Relaxed structures from a DFT study of an adlayer of NH2 on Al-terminated Al3Ti(110)

They can include metastable forms and reference structures, such as a clean host or a free molecule. Learned potentials proposed many of the starting structures, and made any amorphous part.

A slab (Al66H36N18Ti18), relaxed in rev-vdW-DF2 with the first 48 atoms held:
138
Lattice="10.842 0 0 -2.7105 12.9145 0 0 0 25" pbc="T T F"
Al 1.355 2.152 6
Al 4.066 2.152 6
Al 6.776 2.152 6
Al 9.487 2.152 6
Al -1.355 6.457 6
Al 1.355 6.457 6
Al 4.066 6.457 6
Al 6.776 6.457 6
Al -1.355 10.762 6
Al 1.355 10.762 6
Al 4.066 10.762 6
Al 6.776 10.762 6
Al 0 0 7.355
Ti 2.711 0 7.355
Al 5.421 0 7.355
Ti 8.132 0 7.355
Ti 0 4.305 7.355
Al 2.71 4.305 7.355
Ti 5.421 4.305 7.355
Al 8.132 4.305 7.355
Al 0 8.61 7.355
Ti 2.711 8.61 7.355
Al 5.421 8.61 7.355
Ti 8.131 8.61 7.355
Al 1.355 2.152 8.71
Al 4.066 2.152 8.71
Al 6.776 2.152 8.71
Al 9.487 2.152 8.71
Al -1.355 6.457 8.71
Al 1.355 6.457 8.71
Al 4.066 6.457 8.71
Al 6.776 6.457 8.71
Al -1.355 10.762 8.71
Al 1.355 10.762 8.71
Al 4.066 10.762 8.71
Al 6.776 10.762 8.71
Ti 0 0 10.066
Al 2.711 0 10.066
Ti 5.421 0 10.066
Al 8.132 0 10.066
Al 0 4.305 10.066
Ti 2.71 4.305 10.066
Al 5.421 4.305 10.066
Ti 8.132 4.305 10.066
Ti 0 8.61 10.066
Al 2.711 8.61 10.066
Ti 5.421 8.61 10.066
Al 8.131 8.61 10.066
Al 1.315 2.146 11.406
Al 6.737 2.146 11.406
Al 4.03 6.452 11.404
Al 9.451 6.452 11.404
Al 1.322 10.758 11.399
Al 6.743 10.758 11.399
Al 4.035 2.169 11.517
Al 9.456 2.169 11.517
Al 1.328 6.475 11.522
Al 6.748 6.475 11.522
Al -1.38 10.776 11.517
Al 4.042 10.776 11.517
Ti 2.627 0.031 12.692
Ti 8.048 0.032 12.693
Ti -0.076 4.33 12.697
Ti 5.345 4.33 12.697
Ti 2.65 8.636 12.69
Ti 8.071 8.635 12.691
Al 5.379 0.046 12.815
Al 10.8 0.046 12.815
Al 2.671 4.364 12.823
Al 8.092 4.363 12.823
Al -0.021 8.669 12.826
Al 5.4 8.669 12.826
Al 1.338 10.826 14.041
Al 6.76 10.825 14.04
Al 1.253 2.217 14.064
Al 6.675 2.216 14.064
Al 4.033 6.537 14.058
Al 9.453 6.537 14.057
H 3.639 0.93 14.445
H 9.062 0.928 14.444
H 0.936 5.189 14.524
H 6.355 5.188 14.526
H -1.742 9.508 14.509
H 3.677 9.507 14.51
N 2.956 1.609 14.887
N 8.378 1.606 14.886
N 0.29 5.912 14.942
N 5.711 5.913 14.944
N 3.019 10.208 14.945
N 8.441 10.208 14.944
Al 4.075 3.207 15.032
Al 9.496 3.206 15.031
Al 1.405 7.504 15.058
Al 6.83 7.503 15.06
Al -1.313 11.812 15.081
Al 4.109 11.811 15.081
N 0.256 2.332 15.745
N 5.678 2.332 15.745
N 0.431 11.181 15.729
N 5.853 11.178 15.727
H 2.77 1.238 15.83
H 8.194 1.236 15.83
N 3.091 6.786 15.754
N 8.515 6.783 15.755
H 2.698 9.793 15.835
H 8.12 9.792 15.835
H -0.005 5.536 15.858
H 5.415 5.537 15.86
H 0.086 1.4 16.188
H 5.51 1.398 16.187
H 0.962 11.95 16.165
H 6.385 11.943 16.168
H 3.141 5.92 16.33
H 8.565 5.916 16.33
H 3.596 7.503 16.291
H 9.021 7.498 16.291
H 0.767 2.898 16.435
H 6.189 2.896 16.435
H 0.494 10.381 16.386
H 5.914 10.375 16.381
N 3.448 4.005 16.625
N 8.867 4.002 16.624
N 0.842 8.373 16.636
N 6.27 8.371 16.64
N -2.123 12.524 16.657
N 3.302 12.525 16.657
H 2.446 4.167 16.754
H 7.865 4.167 16.751
H -0.144 8.604 16.78
H 5.283 8.594 16.792
H 2.901 11.779 17.237
H 8.325 11.775 17.238
H 1.219 0.106 17.296
H 6.645 0.103 17.298
H 3.786 3.583 17.495
H 9.202 3.578 17.494
H 1.154 7.917 17.499
H 6.591 7.916 17.5

A slab (Al66H36N18Ti18), relaxed in rev-vdW-DF2 with the first 48 atoms held:
138
Lattice="10.842 0 0 -2.7105 12.9145 0 0 0 25" pbc="T T F"
Al 1.355 2.152 6
Al 4.066 2.152 6
Al 6.776 2.152 6
Al 9.487 2.152 6
Al -1.355 6.457 6
Al 1.355 6.457 6
Al 4.066 6.457 6
Al 6.776 6.457 6
Al -1.355 10.762 6
Al 1.355 10.762 6
Al 4.066 10.762 6
Al 6.776 10.762 6
Al 0 0 7.355
Ti 2.711 0 7.355
Al 5.421 0 7.355
Ti 8.132 0 7.355
Ti 0 4.305 7.355
Al 2.71 4.305 7.355
Ti 5.421 4.305 7.355
Al 8.132 4.305 7.355
Al 0 8.61 7.355
Ti 2.711 8.61 7.355
Al 5.421 8.61 7.355
Ti 8.131 8.61 7.355
Al 1.355 2.152 8.71
Al 4.066 2.152 8.71
Al 6.776 2.152 8.71
Al 9.487 2.152 8.71
Al -1.355 6.457 8.71
Al 1.355 6.457 8.71
Al 4.066 6.457 8.71
Al 6.776 6.457 8.71
Al -1.355 10.762 8.71
Al 1.355 10.762 8.71
Al 4.066 10.762 8.71
Al 6.776 10.762 8.71
Ti 0 0 10.066
Al 2.711 0 10.066
Ti 5.421 0 10.066
Al 8.132 0 10.066
Al 0 4.305 10.066
Ti 2.71 4.305 10.066
Al 5.421 4.305 10.066
Ti 8.132 4.305 10.066
Ti 0 8.61 10.066
Al 2.711 8.61 10.066
Ti 5.421 8.61 10.066
Al 8.131 8.61 10.066
Al 1.316 2.146 11.406
Al 6.737 2.146 11.406
Al 4.03 6.451 11.404
Al 9.451 6.451 11.404
Al 1.322 10.758 11.4
Al 6.743 10.758 11.399
Al 4.035 2.168 11.517
Al 9.456 2.167 11.517
Al 1.327 6.474 11.521
Al 6.748 6.474 11.522
Al -1.38 10.775 11.516
Al 4.041 10.776 11.518
Ti 2.627 0.031 12.692
Ti 8.048 0.032 12.692
Ti -0.075 4.328 12.697
Ti 5.346 4.33 12.697
Ti 2.65 8.635 12.69
Ti 8.071 8.635 12.69
Al 5.379 0.047 12.816
Al 10.801 0.047 12.815
Al 2.672 4.365 12.824
Al 8.092 4.365 12.823
Al -0.021 8.671 12.826
Al 5.4 8.671 12.826
Al 1.341 10.826 14.043
Al 6.762 10.826 14.04
Al 1.255 2.217 14.065
Al 6.677 2.218 14.064
Al 4.032 6.54 14.058
Al 9.453 6.539 14.057
H 3.641 0.929 14.442
H 9.062 0.925 14.442
H 0.935 5.189 14.519
H 6.356 5.186 14.521
H -1.742 9.506 14.505
H 3.68 9.507 14.507
N 2.958 1.606 14.887
N 8.379 1.602 14.886
N 0.289 5.91 14.94
N 5.71 5.909 14.941
N 3.023 10.207 14.944
N 8.442 10.206 14.942
Al 4.077 3.206 15.031
Al 9.497 3.203 15.03
Al 1.407 7.503 15.058
Al 6.829 7.5 15.057
Al -1.31 11.811 15.082
Al 4.112 11.812 15.081
N 0.256 2.329 15.745
N 5.679 2.331 15.745
N 0.435 11.181 15.732
N 5.856 11.178 15.728
H 2.776 1.235 15.83
H 8.195 1.232 15.829
N 3.091 6.783 15.756
N 8.512 6.778 15.754
H 2.702 9.792 15.835
H 8.119 9.788 15.831
H -0.005 5.532 15.854
H 5.415 5.532 15.857
H 0.087 1.394 16.185
H 5.511 1.397 16.186
H 6.391 11.945 16.167
H 0.965 11.95 16.169
H 3.142 5.915 16.33
H 8.562 5.908 16.326
H 3.595 7.499 16.295
H 9.018 7.491 16.295
H 0.766 2.892 16.438
H 6.19 2.895 16.436
H 0.499 10.382 16.39
H 5.918 10.377 16.384
N 3.447 4.002 16.623
N 8.867 3.998 16.622
N 0.837 8.369 16.635
N 6.267 8.369 16.635
H 2.446 4.17 16.75
N -2.125 12.52 16.658
N 3.304 12.524 16.658
H 7.866 4.163 16.753
H -0.148 8.61 16.77
H 5.282 8.603 16.78
H 2.911 11.775 17.24
H 8.331 11.768 17.24
H 1.213 0.106 17.297
H 6.644 0.106 17.297
H 3.778 3.577 17.494
H 9.204 3.577 17.492
H 1.137 7.911 17.5
H 6.577 7.914 17.499

A slab (Al66H36N18Ti18), relaxed in rev-vdW-DF2 with the first 48 atoms held:
138
Lattice="10.842 0 0 -2.7105 12.9145 0 0 0 25" pbc="T T F"
Al 1.355 2.152 6
Al 4.066 2.152 6
Al 6.776 2.152 6
Al 9.487 2.152 6
Al -1.355 6.457 6
Al 1.355 6.457 6
Al 4.066 6.457 6
Al 6.776 6.457 6
Al -1.355 10.762 6
Al 1.355 10.762 6
Al 4.066 10.762 6
Al 6.776 10.762 6
Al 0 0 7.355
Ti 2.711 0 7.355
Al 5.421 0 7.355
Ti 8.132 0 7.355
Ti 0 4.305 7.355
Al 2.71 4.305 7.355
Ti 5.421 4.305 7.355
Al 8.132 4.305 7.355
Al 0 8.61 7.355
Ti 2.711 8.61 7.355
Al 5.421 8.61 7.355
Ti 8.131 8.61 7.355
Al 1.355 2.152 8.71
Al 4.066 2.152 8.71
Al 6.776 2.152 8.71
Al 9.487 2.152 8.71
Al -1.355 6.457 8.71
Al 1.355 6.457 8.71
Al 4.066 6.457 8.71
Al 6.776 6.457 8.71
Al -1.355 10.762 8.71
Al 1.355 10.762 8.71
Al 4.066 10.762 8.71
Al 6.776 10.762 8.71
Ti 0 0 10.066
Al 2.711 0 10.066
Ti 5.421 0 10.066
Al 8.132 0 10.066
Al 0 4.305 10.066
Ti 2.71 4.305 10.066
Al 5.421 4.305 10.066
Ti 8.132 4.305 10.066
Ti 0 8.61 10.066
Al 2.711 8.61 10.066
Ti 5.421 8.61 10.066
Al 8.131 8.61 10.066
Al 1.319 2.147 11.399
Al 6.74 2.147 11.399
Al 4.03 6.452 11.399
Al 9.451 6.452 11.398
Al 1.319 10.757 11.398
Al 6.74 10.757 11.399
Al 4.04 2.168 11.52
Al 9.46 2.167 11.519
Al 1.329 6.473 11.521
Al 6.75 6.473 11.521
Al -1.381 10.777 11.52
Al 4.04 10.777 11.52
Ti 2.637 0.028 12.695
Ti 8.059 0.028 12.694
Ti -0.073 4.332 12.694
Ti 5.348 4.333 12.695
Ti 2.638 8.639 12.695
Ti 8.059 8.639 12.694
Al 5.389 0.051 12.823
Al 10.81 0.051 12.823
Al 2.679 4.355 12.823
Al 8.1 4.355 12.823
Al -0.032 8.66 12.823
Al 5.39 8.66 12.823
Al 1.307 2.22 14.044
Al 6.73 2.218 14.044
Al 4.021 6.522 14.042
Al 9.442 6.522 14.041
Al 1.306 10.829 14.043
Al 6.729 10.828 14.043
H 3.648 0.873 14.503
H 9.07 0.873 14.505
H 0.936 5.173 14.507
H 6.359 5.175 14.506
H -1.771 9.482 14.502
H 3.649 9.482 14.501
N 2.986 1.583 14.922
N 8.408 1.583 14.923
N 0.276 5.886 14.924
N 5.698 5.886 14.923
N 2.985 10.191 14.919
N 8.407 10.191 14.921
Al 4.096 3.175 15.053
Al 9.519 3.176 15.051
Al 1.385 7.478 15.053
Al 6.805 7.48 15.051
Al -1.324 11.784 15.052
Al 4.094 11.784 15.052
N 0.367 2.459 15.741
N 5.788 2.461 15.738
N 3.079 6.768 15.736
N 8.5 6.772 15.735
N 0.367 11.068 15.74
N 5.786 11.07 15.737
H 2.686 1.202 15.834
H 8.111 1.203 15.836
H -0.026 5.507 15.836
H 5.397 5.507 15.836
H 2.686 9.809 15.831
H 8.109 9.81 15.834
H 0.427 1.594 16.319
H 5.85 1.594 16.315
H 0.863 3.181 16.278
H 6.283 3.182 16.276
H 3.143 5.905 16.317
H 8.562 5.909 16.317
H 3.571 7.494 16.271
H 8.995 7.497 16.268
H 0.429 10.204 16.319
H 5.848 10.204 16.315
H 0.861 11.792 16.276
H 6.281 11.792 16.275
N 3.521 4.009 16.649
N 8.941 4.013 16.645
N 6.227 8.315 16.645
N -1.902 12.614 16.649
N 3.515 12.617 16.646
N 0.812 8.31 16.65
H 2.525 4.135 16.847
H 7.945 4.137 16.839
H 5.229 8.427 16.842
H 2.518 12.735 16.84
H 7.944 12.736 16.845
H -0.184 8.431 16.851
H 3.924 3.606 17.5
H 9.341 3.608 17.497
H 1.217 7.906 17.5
H 6.633 7.916 17.497
H -1.499 12.21 17.5
H 3.917 12.216 17.498

A slab (Al66H36N18Ti18), relaxed in rev-vdW-DF2 with the first 48 atoms held:
138
Lattice="10.842 0 0 -2.7105 12.9145 0 0 0 25" pbc="T T F"
Al 1.355 2.152 6
Al 4.066 2.152 6
Al 6.776 2.152 6
Al 9.487 2.152 6
Al -1.355 6.457 6
Al 1.355 6.457 6
Al 4.066 6.457 6
Al 6.776 6.457 6
Al -1.355 10.762 6
Al 1.355 10.762 6
Al 4.066 10.762 6
Al 6.776 10.762 6
Al 0 0 7.355
Ti 2.711 0 7.355
Al 5.421 0 7.355
Ti 8.132 0 7.355
Ti 0 4.305 7.355
Al 2.71 4.305 7.355
Ti 5.421 4.305 7.355
Al 8.132 4.305 7.355
Al 0 8.61 7.355
Ti 2.711 8.61 7.355
Al 5.421 8.61 7.355
Ti 8.131 8.61 7.355
Al 1.355 2.152 8.71
Al 4.066 2.152 8.71
Al 6.776 2.152 8.71
Al 9.487 2.152 8.71
Al -1.355 6.457 8.71
Al 1.355 6.457 8.71
Al 4.066 6.457 8.71
Al 6.776 6.457 8.71
Al -1.355 10.762 8.71
Al 1.355 10.762 8.71
Al 4.066 10.762 8.71
Al 6.776 10.762 8.71
Ti 0 0 10.066
Al 2.711 0 10.066
Ti 5.421 0 10.066
Al 8.132 0 10.066
Al 0 4.305 10.066
Ti 2.71 4.305 10.066
Al 5.421 4.305 10.066
Ti 8.132 4.305 10.066
Ti 0 8.61 10.066
Al 2.711 8.61 10.066
Ti 5.421 8.61 10.066
Al 8.131 8.61 10.066
Al 4.054 6.457 11.328
Al 1.33 2.141 11.396
Al 6.758 2.158 11.407
Al 9.47 6.441 11.391
Al 6.722 10.734 11.409
Al 1.299 10.771 11.388
Al 9.467 2.149 11.53
Al 4.058 2.178 11.529
Al 6.776 6.461 11.461
Al -1.404 10.77 11.511
Al 4.039 10.77 11.511
Al 1.355 6.461 11.56
Ti 2.614 0.029 12.697
Ti -0.043 4.304 12.682
Ti 8.013 8.598 12.69
Ti 2.565 8.693 12.67
Ti 5.343 12.894 12.714
Al 5.374 0.012 12.8
Al 10.789 0.006 12.825
Al 2.702 4.278 12.826
Al 8.14 4.303 12.805
Al 5.34 8.516 12.844
Al -0.087 8.684 12.812
Ti 5.39 4.497 12.889
Al 3.618 6.605 13.875
Al 6.765 2.117 14.028
Al 1.266 2.179 14.039
Al -1.313 6.471 14.001
Al 1.224 10.853 14.048
Al 6.654 10.723 14.052
H -1.767 9.449 14.435
H 3.628 0.806 14.487
H 9.079 0.84 14.541
H 3.537 9.505 14.486
H 0.984 5.212 14.559
N 2.936 1.501 14.891
N 8.381 10.115 14.883
N 2.896 10.234 14.907
N 8.439 1.572 14.957
Al 4.019 3.116 15.005
N 5.881 5.322 14.984
N 0.333 5.926 14.974
Al 6.641 7.114 14.954
Al 4.128 11.735 15.042
Al -1.422 11.763 15.047
Al 9.538 3.18 15.059
Al 1.406 7.553 15.101
H 6.654 4.703 15.249
N 5.675 2.297 15.64
N 8.464 6.719 15.595
H 5.177 5.233 15.735
N 3.135 6.824 15.744
N 5.656 10.682 15.726
H 2.67 1.132 15.816
N 0.36 2.425 15.755
H 8.145 9.714 15.801
H 2.614 9.843 15.821
N 0.297 11.152 15.753
H 8.205 1.223 15.898
H 0.02 5.551 15.884
H 5.534 1.347 16.063
H 3.782 7.531 16.134
H 8.808 7.537 16.109
H 5.41 9.736 16.08
H 8.583 5.907 16.24
H 0.816 11.897 16.239
H 0.369 1.537 16.306
H 0.906 3.103 16.3
H 6.138 2.858 16.366
H 3.206 5.992 16.355
H 0.371 10.303 16.353
H 6.147 11.159 16.492
N 3.497 3.966 16.603
N 5.872 7.845 16.553
N -2.134 12.548 16.605
N 3.401 12.531 16.618
N 8.935 4.005 16.654
N 0.807 8.39 16.679
H 7.697 12.654 16.716
H 2.523 4.239 16.753
H 7.945 4.139 16.876
H -0.195 8.4 16.884
H 6.502 8.434 17.108
H 6.743 0.148 17.228
H 5.604 7.095 17.203
H 3.006 11.814 17.238
H 3.798 3.502 17.465
H 9.363 3.63 17.505
H 1.264 8.04 17.526
H -1.769 12.204 17.497

A slab (Al66H40N20Ti18), relaxed in rev-vdW-DF2 with the first 48 atoms held:
144
Lattice="10.842 0 0 -2.7105 12.9145 0 0 0 25" pbc="T T F"
Al 1.355 2.152 6
Al 4.066 2.152 6
Al 6.776 2.152 6
Al 9.487 2.152 6
Al -1.355 6.457 6
Al 1.355 6.457 6
Al 4.066 6.457 6
Al 6.776 6.457 6
Al -1.355 10.762 6
Al 1.355 10.762 6
Al 4.066 10.762 6
Al 6.776 10.762 6
Al 0 0 7.355
Ti 2.711 0 7.355
Al 5.421 0 7.355
Ti 8.132 0 7.355
Ti 0 4.305 7.355
Al 2.71 4.305 7.355
Ti 5.421 4.305 7.355
Al 8.132 4.305 7.355
Al 0 8.61 7.355
Ti 2.711 8.61 7.355
Al 5.421 8.61 7.355
Ti 8.131 8.61 7.355
Al 1.355 2.152 8.71
Al 4.066 2.152 8.71
Al 6.776 2.152 8.71
Al 9.487 2.152 8.71
Al -1.355 6.457 8.71
Al 1.355 6.457 8.71
Al 4.066 6.457 8.71
Al 6.776 6.457 8.71
Al -1.355 10.762 8.71
Al 1.355 10.762 8.71
Al 4.066 10.762 8.71
Al 6.776 10.762 8.71
Ti 0 0 10.066
Al 2.711 0 10.066
Ti 5.421 0 10.066
Al 8.132 0 10.066
Al 0 4.305 10.066
Ti 2.71 4.305 10.066
Al 5.421 4.305 10.066
Ti 8.132 4.305 10.066
Ti 0 8.61 10.066
Al 2.711 8.61 10.066
Ti 5.421 8.61 10.066
Al 8.131 8.61 10.066
Al 1.304 2.083 11.289
Al 4.028 6.44 11.347
Al 6.774 2.171 11.397
Al 9.483 6.457 11.379
Al 1.337 10.761 11.405
Al 6.754 10.804 11.377
Al 4.112 2.099 11.468
Al 9.477 2.124 11.549
Al 1.347 6.42 11.525
Al 6.81 6.411 11.458
Al 4.055 10.737 11.545
Al -1.347 10.767 11.502
Ti 8.024 0.025 12.649
Ti 2.641 8.558 12.631
Ti -0.091 4.282 12.671
Al 2.65 3.786 12.795
Al 8.103 4.303 12.775
Al 5.467 8.225 12.785
Al -0.01 8.574 12.754
Al 2.675 12.828 12.791
Al 8.135 12.792 12.828
Ti 2.673 0.106 12.865
Ti 5.351 4.479 12.926
Ti 8.094 8.803 12.948
H 2.609 5.546 13.767
H 5.226 9.96 13.826
Al 0.885 2.159 13.885
Al 6.68 2.118 13.986
Al -1.249 6.407 13.96
Al 1.546 10.637 14.037
N 3.549 5.203 14.101
N 6.18 9.642 14.139
Al 3.9 7.061 14.374
Al 6.566 11.49 14.371
H 0.948 5.063 14.569
H 8.756 1.009 14.793
H 3.62 9.495 14.834
Al 3.561 2.383 14.935
Al -1.521 11.244 14.907
H 3.412 4.771 15.04
N 0.402 5.864 14.972
Al 6.647 6.804 14.989
N 8.667 9.402 14.963
N 3.005 0.585 15.057
N 6.032 4.995 15.06
Al 1.398 7.531 15.079
H 6.066 9.178 15.066
N 8.252 1.855 15.154
Al 9.648 3.183 15.156
N 3.128 10.323 15.227
Al 4.098 11.99 15.191
H 3.8 0.039 15.388
N 5.406 2.232 15.443
H 6.815 4.441 15.421
H -1.381 8.918 15.403
N 8.491 6.55 15.525
N 0.276 10.755 15.471
H 7.902 9.331 15.65
H 2.229 0.45 15.726
H 5.268 4.91 15.747
N 0.317 2.043 15.755
H 0.056 5.508 15.879
H 0.166 9.822 15.928
H 5.621 3.038 16.036
H 0.237 1.083 16.141
H 5.602 1.399 16.06
H 7.943 1.607 16.107
H 8.698 5.72 16.13
H 8.772 7.362 16.082
N 3.103 7.01 16.162
H 2.858 10.076 16.192
H 0.56 11.384 16.229
N 5.831 11.517 16.192
H 0.992 2.51 16.371
N 3.125 3.523 16.407
N 6.241 7.894 16.506
H 2.204 3.926 16.59
N 0.395 8.173 16.586
N -1.912 12.065 16.585
H 3.125 6.133 16.7
H 5.878 10.652 16.748
N 9.291 4.11 16.788
H 3.251 7.771 16.831
H 6.056 12.298 16.817
N 3.317 12.764 16.756
H 5.284 7.879 16.862
H 7.969 12.004 16.918
H 2.328 12.632 16.986
H -0.071 7.406 17.083
H 8.354 4.002 17.192
H 3.536 3.288 17.316
H 6.853 7.762 17.319
H 0.914 8.669 17.319
H -1.338 11.721 17.363
H 9.931 3.839 17.541
H 3.828 12.539 17.614

A slab (Al66H40N20Ti18), relaxed in rev-vdW-DF2 with the first 48 atoms held:
144
Lattice="10.842 0 0 -2.7105 12.9145 0 0 0 25" pbc="T T F"
Al 1.355 2.152 6
Al 4.066 2.152 6
Al 6.776 2.152 6
Al 9.487 2.152 6
Al -1.355 6.457 6
Al 1.355 6.457 6
Al 4.066 6.457 6
Al 6.776 6.457 6
Al -1.355 10.762 6
Al 1.355 10.762 6
Al 4.066 10.762 6
Al 6.776 10.762 6
Al 0 0 7.355
Ti 2.711 0 7.355
Al 5.421 0 7.355
Ti 8.132 0 7.355
Ti 0 4.305 7.355
Al 2.71 4.305 7.355
Ti 5.421 4.305 7.355
Al 8.132 4.305 7.355
Al 0 8.61 7.355
Ti 2.711 8.61 7.355
Al 5.421 8.61 7.355
Ti 8.131 8.61 7.355
Al 1.355 2.152 8.71
Al 4.066 2.152 8.71
Al 6.776 2.152 8.71
Al 9.487 2.152 8.71
Al -1.355 6.457 8.71
Al 1.355 6.457 8.71
Al 4.066 6.457 8.71
Al 6.776 6.457 8.71
Al -1.355 10.762 8.71
Al 1.355 10.762 8.71
Al 4.066 10.762 8.71
Al 6.776 10.762 8.71
Ti 0 0 10.066
Al 2.711 0 10.066
Ti 5.421 0 10.066
Al 8.132 0 10.066
Al 0 4.305 10.066
Ti 2.71 4.305 10.066
Al 5.421 4.305 10.066
Ti 8.132 4.305 10.066
Ti 0 8.61 10.066
Al 2.711 8.61 10.066
Ti 5.421 8.61 10.066
Al 8.131 8.61 10.066
Al 4.112 2.096 11.331
Al 1.331 2.179 11.43
Al 4.006 6.325 11.449
Al 1.322 6.474 11.412
Al 6.801 10.825 11.402
Al 6.806 2.11 11.488
Al 9.489 2.166 11.477
Al 6.803 6.444 11.507
Al 4.096 10.688 11.527
Al -1.342 10.808 11.46
Al -1.345 6.507 11.595
Al 1.391 10.782 11.583
Ti 5.465 4.185 12.603
Al 0.037 0.086 12.742
Al 2.811 4.064 12.731
Al 8.126 4.381 12.73
Ti 2.707 8.476 12.7
Al 0.03 8.685 12.694
Ti 5.459 12.875 12.666
Al 5.429 0.057 12.798
Ti 0.066 4.302 12.759
Al 5.348 8.199 12.795
Ti 8.085 8.782 12.789
Ti 2.716 0.209 12.87
H 5.423 9.894 13.867
Al 4.168 2.213 14.058
H 2.505 10.084 14.141
Al -1.026 11.026 14.131
H 2.648 5.51 14.168
N 6.356 9.49 14.157
N 1.691 5.096 14.266
Al 9.589 1.745 14.369
Al 8.565 6.556 14.392
H 7.169 1.07 14.493
Al 5.446 5.92 14.466
Al 0.955 6.894 14.477
Al 6.762 11.394 14.484
N -0.614 3.516 14.672
N 8.71 8.476 14.802
Al 4.061 11.65 14.844
N 7.759 1.745 15.046
Al 6.641 3.353 15.038
H 9.429 4.067 14.995
N 3.163 9.917 14.955
H 1.724 4.462 15.098
H -1.192 8.666 15.149
H 6.156 9.024 15.063
H 0.768 9.715 15.12
Al 0.994 12.359 15.254
Al 1.664 1.31 15.366
H 0.133 3.549 15.386
N -0.68 6.33 15.526
N 6.986 6.476 15.55
Al 3.667 7.972 15.49
N 8.408 11.178 15.499
H 8.057 8.7 15.56
N 0.317 10.514 15.587
H 2.511 10.047 15.742
N 4.942 2.674 15.86
H -0.442 5.402 15.887
N 10.576 1.184 16.007
H 7.792 1.388 16.014
H 3.418 5.409 15.994
N 4.208 6.058 15.986
H 4.554 3.59 16.124
H 6.822 7.325 16.105
N 5.568 11.444 16.096
H -2.189 11.984 16.073
N 2.759 12.426 16.136
H 7.07 5.684 16.243
N 1.858 7.548 16.164
H 8.34 10.391 16.154
H 5.716 0.484 16.338
H 10.238 0.298 16.386
N 1.794 2.984 16.352
H -0.793 6.92 16.36
H 2.759 3.264 16.538
H 1.339 8.347 16.548
H -0.021 10.209 16.512
H 5.616 10.57 16.645
N 2.61 0.175 16.744
H 4.898 2.1 16.719
N 7.327 4.002 16.729
H 5.661 12.231 16.746
H 10.427 1.87 16.759
H 8.332 4.05 16.917
H 4.661 5.983 16.904
H 1.896 6.86 16.929
N 4.779 8.65 16.877
H 2.772 11.95 17.05
H 1.361 2.925 17.283
H -0.583 12.386 17.314
H 3.052 0.813 17.415
H 4.375 9.435 17.397
H 6.902 3.558 17.548
H 5.042 7.971 17.595

A slab (Al66H40N20Ti18), relaxed in rev-vdW-DF2 with the first 48 atoms held:
144
Lattice="10.842 0 0 -2.7105 12.9145 0 0 0 25" pbc="T T F"
Al 1.355 2.152 6
Al 4.066 2.152 6
Al 6.776 2.152 6
Al 9.487 2.152 6
Al -1.355 6.457 6
Al 1.355 6.457 6
Al 4.066 6.457 6
Al 6.776 6.457 6
Al -1.355 10.762 6
Al 1.355 10.762 6
Al 4.066 10.762 6
Al 6.776 10.762 6
Al 0 0 7.355
Ti 2.711 0 7.355
Al 5.421 0 7.355
Ti 8.132 0 7.355
Ti 0 4.305 7.355
Al 2.71 4.305 7.355
Ti 5.421 4.305 7.355
Al 8.132 4.305 7.355
Al 0 8.61 7.355
Ti 2.711 8.61 7.355
Al 5.421 8.61 7.355
Ti 8.131 8.61 7.355
Al 1.355 2.152 8.71
Al 4.066 2.152 8.71
Al 6.776 2.152 8.71
Al 9.487 2.152 8.71
Al -1.355 6.457 8.71
Al 1.355 6.457 8.71
Al 4.066 6.457 8.71
Al 6.776 6.457 8.71
Al -1.355 10.762 8.71
Al 1.355 10.762 8.71
Al 4.066 10.762 8.71
Al 6.776 10.762 8.71
Ti 0 0 10.066
Al 2.711 0 10.066
Ti 5.421 0 10.066
Al 8.132 0 10.066
Al 0 4.305 10.066
Ti 2.71 4.305 10.066
Al 5.421 4.305 10.066
Ti 8.132 4.305 10.066
Ti 0 8.61 10.066
Al 2.711 8.61 10.066
Ti 5.421 8.61 10.066
Al 8.131 8.61 10.066
Al 4.034 6.424 11.302
Al 4.075 2.149 11.37
Al -1.331 10.757 11.445
Al 4.109 10.754 11.388
Al 6.819 10.8 11.368
Al 6.769 2.136 11.534
Al 9.481 2.144 11.464
Al 1.343 2.181 11.499
Al 1.33 6.407 11.473
Al -1.345 6.47 11.541
Al 6.788 6.473 11.49
Al 1.361 10.774 11.5
Al 8.087 4.379 12.743
Al 0.103 8.56 12.747
Ti 2.76 8.553 12.706
Al -2.67 12.899 12.75
Ti 5.471 12.863 12.654
Al 5.417 0.046 12.751
Ti 2.714 0.092 12.846
Ti -0.119 4.223 12.787
Al 2.808 4.301 12.839
Ti 5.483 4.282 12.804
Ti 8.197 8.648 12.786
H 5.597 9.169 13.2
Al 4.575 6.788 13.702
N 6.424 9.202 13.825
Al 4.069 2.093 14.02
H 2.182 10.143 14.139
Al -0.997 10.803 14.081
H 7.149 0.89 14.225
Al 9.652 1.785 14.228
Al 6.662 11.044 14.315
Al 9.168 6.36 14.385
N 3.144 9.82 14.39
Al 1.723 6.834 14.587
H 6.179 8.57 14.617
Al 4.024 11.471 14.633
N 2.256 4.968 14.658
N -0.575 3.546 14.768
N 8.645 8.17 14.826
N 7.825 1.442 14.852
H 3.234 4.87 14.98
Al 6.181 5.456 15.117
Al 6.615 2.896 15.2
Al 0.974 12.144 15.247
Al 1.643 1.109 15.337
H 1.736 4.306 15.261
H -1.409 8.617 15.297
H 3.047 9.309 15.273
H 0.813 9.478 15.297
N 8.33 10.912 15.348
H 0.233 3.39 15.409
H 9.522 3.931 15.357
N -0.028 6.447 15.47
H 7.83 8.228 15.456
N 0.292 10.303 15.623
H 7.916 0.885 15.714
N 10.54 1.023 15.852
N 4.87 2.251 15.855
N 7.941 5.804 15.86
N 5.462 11.075 15.893
H 10.125 0.104 16.02
H 0.086 5.571 15.996
H 8.242 10.105 15.976
H -2.349 11.711 15.964
N 2.753 12.097 16.061
H -0.208 7.16 16.191
H 4.532 3.121 16.28
H 8.099 4.886 16.345
Al 4.469 7.296 16.347
N 1.706 2.722 16.436
H 5.788 0.068 16.46
N 2.536 7.295 16.499
H 5.318 10.224 16.481
H 4.755 1.537 16.587
H 2.627 3.113 16.642
H 8.005 6.516 16.599
H -0.047 10.106 16.576
H 5.604 11.845 16.556
H 10.366 1.576 16.703
N -0.152 12.866 16.715
H 2.795 11.425 16.84
N 7.519 3.219 16.884
N 5.14 5.57 16.939
H 2.176 8.175 16.893
H 4.433 4.847 17.118
H 2.193 6.569 17.145
H -0.662 12.143 17.234
H 8.099 2.465 17.263
H 2.951 0.573 17.431
H 1.274 2.571 17.356
N 5.051 8.599 17.531
H 6.984 3.591 17.673
H 5.698 5.64 17.799
H 6.045 8.657 17.767
H 4.529 8.737 18.401
